Relaxed structures: amorphous Si57Y38Al5 oxide

A learned potential made each cell by melting and quenching, and DFT then relaxed it at 0 K.

A cell of the glass, with its volume free (Al2O66Si21Y14), relaxed in r2SCAN+rVV10:
103
Lattice="11.2925 0 0 0 11.2925 0 0 0 11.2925" pbc="T T T"
O 2.298 4.651 0.183
O 5.043 8.301 0.248
O 0.276 9.32 0.181
O 0.525 2.017 0.388
Si 10.239 1.552 0.647
O 1.277 6.966 0.748
Si 5.921 7.002 0.782
Si 6.121 0.569 0.94
Si 2.057 1.643 0.879
Si 4.112 9.398 1.058
O 1.808 0.002 1.229
O 9.477 2.892 1.202
Si 1.347 5.386 1.25
O 10.048 7.533 1.218
O 4.935 10.783 1.174
O 7.333 7.527 1.33
Si 0.232 8.113 1.31
O 7.548 11.15 1.263
O 11.206 4.79 1.545
O 5.036 6.054 1.671
O 10.067 0.469 1.882
Y 4.014 4.175 1.871
O 5.93 1.859 1.978
O 2.756 2.348 2.087
O 8.744 5.303 2.059
Si 9.869 4.162 2.169
O 3.378 9.084 2.411
Si 8.636 11.239 2.491
O 2.198 5.298 2.599
O 0.539 8.681 2.765
Y 8.715 7.463 2.966
O 8.824 9.834 3.256
O 7.98 1.094 3.493
Si 6.511 1.798 3.502
Y 1.831 10.221 3.538
O 10.297 3.752 3.696
O 6.492 3.292 4.083
O 4.239 4.68 4.07
O 5.474 0.82 4.248
Y 2.616 6.22 4.418
O 4.317 7.615 4.677
O 0.026 6.034 4.887
Si 5.453 4.201 5.016
O 8.115 7.729 5.005
O 3.799 10.261 5.013
O 1.003 0.111 5.126
Si 10.756 4.528 5.057
O 1.978 8.416 5.297
O 6.412 9.883 5.401
Si 5.247 10.995 5.368
Y 8.645 9.814 5.542
O 6.326 5.446 5.624
Si 3.535 8.73 5.575
O 9.698 0.487 5.652
O 0.656 3.641 5.883
Y 6.14 7.642 5.883
O 9.499 4.31 6.074
O 4.893 3.313 6.217
Si 11.151 11.148 6.195
O 10.859 9.544 6.37
O 2.268 5.735 6.52
O 5.169 0.431 6.784
Y 0.417 7.521 6.81
Y 9.455 2.242 6.986
O 4.244 8.568 7.005
Si 1.414 4.492 7.068
Y 7.912 5.317 7.225
O 7.503 2.903 7.339
O 9.575 7.238 7.431
O 11.049 0.549 7.719
O 2.63 0.894 7.661
Al 5.798 3.072 7.651
O 0.172 5.371 7.86
O 7.088 7.431 7.925
O 8.589 9.742 7.87
Si 4.136 0.561 8.034
Si 8.526 8.152 8.282
O 2.083 3.801 8.356
O 5.958 4.631 8.538
O 4.773 2.023 8.649
O 10.634 3.099 8.725
O 1.751 7.819 8.667
Y 1.249 1.756 8.992
Si 10.455 4.675 9.053
Y 3.798 8.567 9.128
O 4.32 10.646 9.054
O 8.887 5.062 9.158
Y 10.171 10.353 9.482
Y 1.901 5.834 9.633
O 4.099 6.269 9.609
O 9.031 8.212 9.846
Si 5.308 5.22 9.894
O 1.063 11 9.884
O 11.047 5.424 10.343
Al 4.623 2.234 10.379
O 9.754 0.832 10.584
O 6.446 6.117 10.726
O 5.965 1.256 10.822
O 2.948 1.753 10.782
O 4.872 3.929 10.831
Y 8.865 6.35 11.097
O 2.938 9.468 11.134
Si 1.55 10.301 11.217

A cell of the glass, with its volume free (Al2O66Si21Y14), relaxed in r2SCAN+rVV10:
103
Lattice="11.0419 0 0 0 11.0419 0 0 0 11.0419" pbc="T T T"
O 6.292 0.189 0.044
O 9.07 0.554 0.053
O 7.598 3.226 0.068
O 1.819 10.187 0.342
O 0.572 7.683 0.444
O 6.358 8.458 0.419
O 5.186 4.365 0.502
Si 10.022 8.015 0.612
O 7.291 5.785 0.848
Si 1.619 3.253 0.863
O 4.53 1.831 1.081
O 0.394 4.247 1.141
O 1.121 1.728 1.164
Y 9.608 2.886 1.175
O 10.083 9.549 1.186
Si 8.95 10.683 1.385
Si 5.782 0.766 1.497
Si 4.438 3.399 1.585
O 2.877 3.762 1.793
O 9.52 7.09 1.861
O 4.232 7.756 1.901
O 7.647 10.098 2.033
Y 2.691 0.236 2.061
Si 8.267 6.023 2.113
O 4.972 10.701 2.333
O 9.486 0.84 2.372
O 6.771 1.743 2.376
O 9.133 4.709 2.417
Y 6.209 8.637 2.714
Y 0.252 5.785 2.786
O 1.885 7.038 2.862
O 5.081 3.581 3.055
Si 3.14 7.958 3.138
O 7.403 6.729 3.277
O 2.908 9.555 3.379
Si 6.324 2.698 3.685
O 3.174 1.445 3.756
O 10.452 2.52 3.777
Si 9.991 0.982 3.886
O 0.161 10.969 4.029
O 1.053 4.339 4.248
O 7.456 3.669 4.265
O 3.963 7.489 4.496
O 6.182 9.758 4.647
O 10.263 6.469 4.841
O 5.823 1.781 4.924
O 0.714 8.578 4.934
Y 4.328 11.019 4.857
O 8.863 0.834 5.02
Y 2.941 3.189 4.992
Si 0.001 3.4 5.043
Si 0.693 10.12 5.33
O 3.975 4.968 5.437
Y 8.015 5.963 5.353
Si 3.541 6.473 5.718
Si 0.372 7.195 5.721
O 1.834 6.449 5.843
O 2.097 10.766 5.761
O 0.966 2.521 6.018
O 9.809 3.871 5.987
O 6.728 7.571 5.981
Si 6.585 9.141 6.099
Y 7.707 2.712 6.276
Al 9.135 11.008 6.526
O 10.694 10.285 6.564
O 8.017 9.692 6.703
O 3.684 1.505 6.771
O 6.92 4.709 6.792
O 5.335 9.88 6.988
O 3.859 7.069 7.182
O 0.033 7.432 7.294
Al 2.213 0.461 7.355
O 9.078 1.285 7.644
O 8.503 6.402 7.845
O 6.297 2.062 7.863
Si 4.707 1.926 8.03
Y 10.826 3.06 8.051
O 2.892 10.013 8.08
Si 7.668 5.067 8.2
Y 2.047 6.811 8.23
O 1.611 4.522 8.259
O 1.127 1.247 8.439
Y 9.311 8.38 8.43
Si 4.453 10.112 8.366
O 8.558 3.719 8.453
O 4.066 3.272 8.631
O 4.604 0.596 8.971
Si 2.858 4.155 9.256
O 7.71 9.913 9.399
Y 7.953 1.622 9.491
O 6.619 5.205 9.488
O 0.221 9.383 9.536
O 5.108 9.209 9.558
O 3.386 5.588 9.766
O 2.624 8.056 10.015
O 10.263 2.492 10.116
Y 0.313 0.544 10.299
O 2.234 3.209 10.419
O 9.153 7.655 10.398
Si 6.506 9.68 10.415
Si 1.353 8.849 10.599
Y 4.491 7.237 10.818
Si 6.729 4.57 10.981

A cell of the glass, with its volume free (Al2O66Si21Y14), relaxed in r2SCAN+rVV10:
103
Lattice="11.1172 0 0 0 11.1172 0 0 0 11.1172" pbc="T T T"
Si 10.528 0.936 0.005
O 0.836 8.276 0
O 5.505 1.584 0.163
O 4.339 5.784 0.253
Y 8.549 4.542 0.825
Si 5.76 5.165 0.769
Si 0.093 9.476 0.79
O 9.831 6.433 0.899
Si 4.225 9.486 0.878
Y 7.689 8.311 1.03
O 9.622 9.377 0.952
O 6.982 6.155 1.126
O 5.675 8.919 1.1
O 1.133 5.49 1.232
Si 4.594 1.403 1.455
O 10.666 1.288 1.578
O 3.232 2.312 1.552
O 3.952 11.001 1.553
O 3.225 8.581 1.786
O 5.266 4.338 2.09
Si 10.931 6.014 2.056
O 0.833 9.937 2.168
O 7.81 3.027 2.284
Y 2.906 4.481 2.291
Y 1.669 0.894 2.481
O 10.149 4.58 2.539
Y 8.809 1.105 2.758
O 5.466 1.643 2.845
O 7.3 10.636 2.844
Al 6.241 3.221 3.046
O 1.181 3.193 3.083
O 0.137 7.004 3.234
O 8.038 8.097 3.186
O 3.486 6.443 3.294
Si 3.593 8.079 3.282
Si 10.871 3.62 3.681
Si 8.147 9.581 3.797
O 4.996 8.669 3.898
O 9.582 10.295 3.983
O 10.087 2.277 4.127
O 3.401 0.527 4.185
Y 0.319 8.963 4.185
O 2.462 8.471 4.386
Y 5.552 10.855 4.351
O 3.215 4.174 4.52
O 0.935 0.043 4.648
O 6.283 3.766 4.716
O 10.818 4.623 5.002
O 8.349 6.13 5.069
Y 6.614 7.454 5.104
O 7.261 9.516 5.145
O 7.414 1.441 5.221
Si 2.297 0.54 5.329
Y 2.484 6.333 5.31
O 1.764 2.138 5.627
Si 7.237 3.012 5.74
Si 9.408 5.17 5.749
Si 2.905 3.342 5.83
O 8.646 3.74 6.015
O 0.688 7.467 6.003
Y 10.616 1.528 6.194
O 4.511 6.614 6.153
O 4.046 2.457 6.638
O 5.865 11.048 6.684
O 2.868 0.054 6.778
O 8.754 0.158 6.809
O 9.607 8.617 6.778
O 2.341 4.468 6.881
Si 7.199 0.795 6.955
O 9.948 5.912 7.112
Si 10.664 7.382 7.127
O 0.081 10.735 7.194
O 6.821 2.47 7.269
O 6.209 8.18 7.352
Si 9.761 10.101 7.444
Si 4.817 7.387 7.536
Si 3.386 1.318 7.692
O 10.27 2.752 7.87
O 3.716 8.529 7.933
O 2.158 2.068 8.395
Al 2.269 3.788 8.517
O 0.153 7.651 8.595
Y 5.435 9.95 8.726
O 7.235 0.603 8.761
O 4.458 0.882 8.782
O 4.986 6.392 8.838
O 9.373 10.058 9.007
O 0.822 4.354 9.241
Si 10.605 3.385 9.28
Y 2.001 8.835 9.295
O 3.749 4.173 9.403
Y 5.757 2.586 9.465
O 2.463 6.572 9.661
Si 3.847 5.779 9.805
Si 8.18 10.805 9.798
O 9.595 4.392 10.055
O 11.025 2.193 10.299
Y 0.26 6.229 10.326
O 7.142 9.689 10.257
O 3.784 9.565 10.424
O 6.475 4.192 10.789
O 0.39 10.776 10.838
O 8.897 0.715 10.864

A cell of the glass, with its volume free (Al2O66Si21Y14), relaxed in r2SCAN+rVV10:
103
Lattice="10.9439 0 0 0 10.9439 0 0 0 10.9439" pbc="T T T"
O 1.202 3.762 0.02
Si 6.711 10.004 0.027
O 6.853 3.378 0.119
O 8.241 5.489 0.268
O 2.855 6.225 0.407
Si 0.137 2.661 0.581
O 9.527 3.191 0.682
O 9.905 7.641 0.658
Y 3.331 9.791 0.743
O 3.241 1.177 0.902
O 5.12 5.09 1.082
Si 6.016 3.792 1.496
Si 3.862 6.012 1.639
O 1.489 8.989 1.664
O 6.917 9.777 1.651
O 5.281 2.448 2.009
O 0.578 2.376 2.123
Si 9.697 7.062 2.148
Si 4.099 1.299 2.265
O 9.528 10.233 2.325
O 10.119 5.485 2.423
O 4.325 7.387 2.398
O 8.068 7.031 2.519
O 4.493 10.674 2.524
O 7.071 4.396 2.608
O 3.135 5.146 2.798
Si 7.999 10.34 2.761
O 10.552 7.939 3.229
Si 0.928 8.919 3.191
O 7.871 0.948 3.26
Y 10.309 1.032 3.367
Si 7.377 5.834 3.372
Y 1.908 3.492 3.49
O 3.238 1.746 3.575
Y 5.4 8.998 3.612
O 9.449 3.12 3.815
Si 9.92 4.656 3.825
O 0.941 10.39 3.935
O 7.485 9.478 4.072
O 6.211 6.346 4.348
O 1.95 8.112 4.273
O 8.543 5.367 4.484
O 5.554 3.528 4.61
O 0.391 4.774 4.572
Y 7.455 2.541 4.688
Y 3.785 6.28 4.662
O 0.913 2.035 5.116
O 4.603 10.385 5.254
Y 2.606 0.472 5.397
O 3.031 4.218 5.391
O 4.6 8.033 5.448
O 9.589 0.853 5.664
Si 4.506 3.636 5.804
Si 1.706 8.118 5.933
Y 8.092 10.136 6.106
O 6.657 0.977 6.192
O 4.168 2.118 6.331
O 2.225 6.648 6.293
Si 10.884 1.579 6.359
O 8.483 7.887 6.439
O 0.156 8.343 6.35
Y 7.33 5.922 6.468
Si 4.378 9.325 6.548
O 2.647 9.307 6.573
O 7.893 3.616 6.748
Y 0.996 4.878 6.75
O 5.178 4.7 6.85
O 9.984 5.886 6.976
Si 5.356 1.224 7.118
Si 9.915 7.498 7.136
O 10.403 2.951 7.199
O 0.877 0.648 7.274
O 4.377 10.942 7.613
O 5.328 8.656 7.669
Si 8.865 3.004 7.885
O 7.972 9.97 8.17
O 8.702 1.504 8.446
O 5.627 2.137 8.441
O 1.945 4.669 8.596
O 6.777 6.37 8.614
O 9.977 7.831 8.721
O 2.034 2.066 9.039
Y 5.48 4.39 9.034
Si 8.789 0.009 9.114
O 4.281 6.249 9.061
Al 5.473 7.716 9.107
Al 0.895 0.657 9.198
O 8.68 3.959 9.19
O 10.344 10.481 9.186
O 1.717 7.466 9.343
Y 3.978 1.183 9.699
Si 2.219 3.563 9.693
Si 3.103 6.983 9.918
Y 8.374 7.152 9.984
O 2.054 10.432 9.951
O 3.809 3.47 10.089
O 4.091 8.269 10.28
O 6.692 8.508 10.291
Y 0.41 8.805 10.31
O 0.071 1.395 10.595
O 8.025 10.881 10.56
O 5.306 10.707 10.713
Si 8.406 3.979 10.814

A cell of the glass, with its volume free (Al2O66Si21Y14), relaxed in r2SCAN+rVV10:
103
Lattice="11.0748 0 0 0 11.0748 0 0 0 11.0748" pbc="T T T"
O 6.13 10.499 0.169
O 5.783 5.321 0.263
O 10.008 7.106 0.365
O 6.795 2.802 0.611
O 4.181 3.178 0.58
O 10.493 9.901 0.585
O 8.699 4.585 0.803
Si 5.612 3.89 0.944
Si 0.768 10.631 1.046
O 0.748 5.336 1.167
O 0.639 1.177 1.314
O 6.447 7.558 1.333
Y 4.448 6.899 1.374
O 3.84 9.133 1.623
O 1.291 9.615 2.213
Y 6.752 0.035 2.251
O 8.707 0.69 2.411
Y 10.095 8.439 2.358
O 5.472 4.245 2.532
Si 1.375 5.712 2.669
O 8.521 6.708 2.718
Si 7.269 7.714 2.702
O 7.926 9.188 2.691
Y 9.81 4.773 2.782
Si 2.883 9.777 2.756
O 2.894 6.274 2.919
O 3.082 0.292 2.969
O 0.247 6.758 3.186
O 1.078 4.29 3.345
Y 1.455 2.124 3.503
O 5.911 1.796 3.552
O 10.094 2.647 3.59
Si 9.575 1.09 3.677
Si 5.129 3.219 3.747
O 11.02 0.317 3.86
O 6.123 7.543 3.907
O 5.536 10.101 3.938
O 3.595 2.772 3.987
O 2.786 9.011 4.178
O 10.01 8.874 4.684
Y 4.373 0.703 4.855
O 9.233 4.782 4.856
Si 5.982 8.876 4.88
O 8.735 1.044 5.113
O 5.609 4.043 5.076
Y 3.206 7.03 5.132
Y 0.758 9.951 5.351
O 7.431 9.251 5.529
O 2.337 0.579 5.61
O 0.939 2.772 5.778
Si 8.942 8.652 5.871
Y 9.768 2.862 6.019
O 8.673 7.098 6.118
O 4.931 8.365 6.053
Si 9.399 5.683 6.184
O 3.477 5.105 6.354
O 1.766 8.092 6.35
Si 4.803 4.169 6.489
Si 1.368 1.438 6.611
O 10.941 5.646 6.61
O 5.492 10.911 6.624
O 0.131 0.446 6.802
O 4.5 2.552 6.887
Y 7.715 0.129 6.958
O 8.509 4.722 7.203
O 9.273 9.527 7.179
O 5.87 4.748 7.549
Al 4.864 9.523 7.479
O 8.757 1.839 7.776
O 2.181 1.898 7.945
Y 1.217 4.664 7.874
Si 1.951 8.357 7.932
O 10.784 3.152 8.184
Si 7.288 5.097 8.242
O 3.246 9.348 8.179
Si 3.773 2.09 8.307
O 2.436 6.839 8.501
O 0.652 8.88 8.641
O 7.411 6.578 8.786
Si 9.855 2.077 8.949
O 3.717 3.579 9.039
O 5.78 9.4 8.969
O 4.258 0.898 9.218
O 7.938 10.923 9.168
Y 9.944 9.749 9.45
O 10.856 0.884 9.519
O 7.505 4.138 9.547
O 0.279 5.509 9.628
Si 6.989 9.891 9.978
Si 2.763 6.853 10.095
O 9.206 2.432 10.406
O 8.066 8.762 10.407
O 4.026 7.756 10.455
Y 4.005 10.08 10.456
Al 1.068 1.422 10.629
O 1.766 2.984 10.588
Si 3.156 3.755 10.555
O 3.078 5.379 10.739
Si 8.092 3.461 10.896
Y 7.812 6.581 10.889
O 1.884 10.851 10.881
Si 0.259 6.31 10.995
O 1.517 7.412 10.971

A cell of the glass, with its volume free (Al2O66Si21Y14), relaxed in r2SCAN+rVV10:
103
Lattice="11.1475 0 0 0 11.1475 0 0 0 11.1475" pbc="T T T"
O 4.363 4.965 0.043
O 2.604 9.943 0.038
Si 9.812 3.654 0.077
O 0.162 9.124 0.302
O 8.315 3.311 0.598
Y 6.539 4.696 0.581
O 5.672 2.698 0.809
Si 7.161 7.723 0.837
O 8.263 6.621 1.25
O 5.68 7.079 1.189
Si 1.404 9.823 1.15
Si 4.409 1.767 1.265
O 10.58 4.444 1.367
O 0.861 0.126 1.5
Y 7.416 1.386 1.477
O 7.392 9.171 1.502
O 2.981 2.46 1.635
O 3.102 6.716 1.709
Y 2.189 4.53 1.79
O 5.165 0.827 2.363
O 1.867 9.017 2.44
O 0.765 6.572 2.594
O 10.181 2.064 2.78
Si 10.381 3.635 2.8
O 6.583 4.902 2.832
Si 2.092 7.44 2.794
O 8.489 11.129 2.832
Y 9.752 6.709 2.948
Si 7.955 9.623 2.973
Y 1.248 1.379 3.29
Y 4.914 6.309 3.287
O 7.503 2.471 3.497
O 0.699 3.773 3.537
O 9.142 4.485 3.479
O 9.036 8.586 3.523
O 3.676 4.474 3.587
Si 7.531 4.043 3.804
O 6.601 9.753 3.89
O 2.97 7.398 4.135
O 3.158 1.898 4.311
Y 5.121 0.674 4.616
Y 9.159 1.187 4.7
Si 3.565 3.397 4.841
O 6.043 7.292 4.763
O 0.177 0.444 4.851
O 10.482 6.226 5.035
O 4.409 9.422 5.027
Si 5.927 8.838 5.088
O 7.254 4.505 5.323
O 5.097 3.111 5.451
O 7.077 0.785 5.587
O 1.015 8.29 5.632
Al 2.924 8.466 5.643
O 2.525 3.933 5.923
Y 0.44 4.219 5.881
O 9.853 2.9 6.101
Si 11.114 7.183 6.157
Si 6.168 3.943 6.425
O 6.717 9.356 6.429
O 9.095 10.714 6.36
O 4.469 0.624 6.637
O 2.451 9.953 6.569
Y 0.201 10.332 6.624
Si 7.483 10.784 6.642
O 3.545 7.285 6.768
O 5.267 5.185 6.985
O 10.092 8.213 6.983
O 0.507 6.058 7.215
Si 3.217 0.01 7.322
O 1.896 1.066 7.419
O 7.026 3.214 7.55
Si 4.316 6.276 7.687
Y 9.079 2.996 8.086
O 8.044 7.148 8.144
O 7.147 0.096 8.194
O 0.679 3.288 8.268
Si 9.293 8.121 8.401
Si 1.838 2.2 8.608
O 5.306 7.164 8.731
O 9.598 0.933 8.758
O 3.313 5.626 8.824
O 3.544 10.679 8.863
O 3.275 2.83 8.959
O 8.926 9.548 9.031
O 0.516 9.817 8.984
Si 6.859 6.839 9.217
Si 8.363 11.077 9.223
Y 0.631 5.479 9.305
O 10.409 7.503 9.476
O 6.937 5.357 9.741
O 9.835 4.49 9.834
O 1.691 1.094 9.941
Al 3.38 4.232 9.945
Si 0.523 8.522 9.924
O 1.727 7.466 10.075
Si 3.018 0.11 10.254
O 7.059 7.977 10.377
Y 10.748 0.346 10.661
O 8.292 0.255 10.804
O 1.845 4.526 10.786
Y 3.87 7.056 10.774
O 4.151 0.849 11.077
O 10.668 2.332 11.072
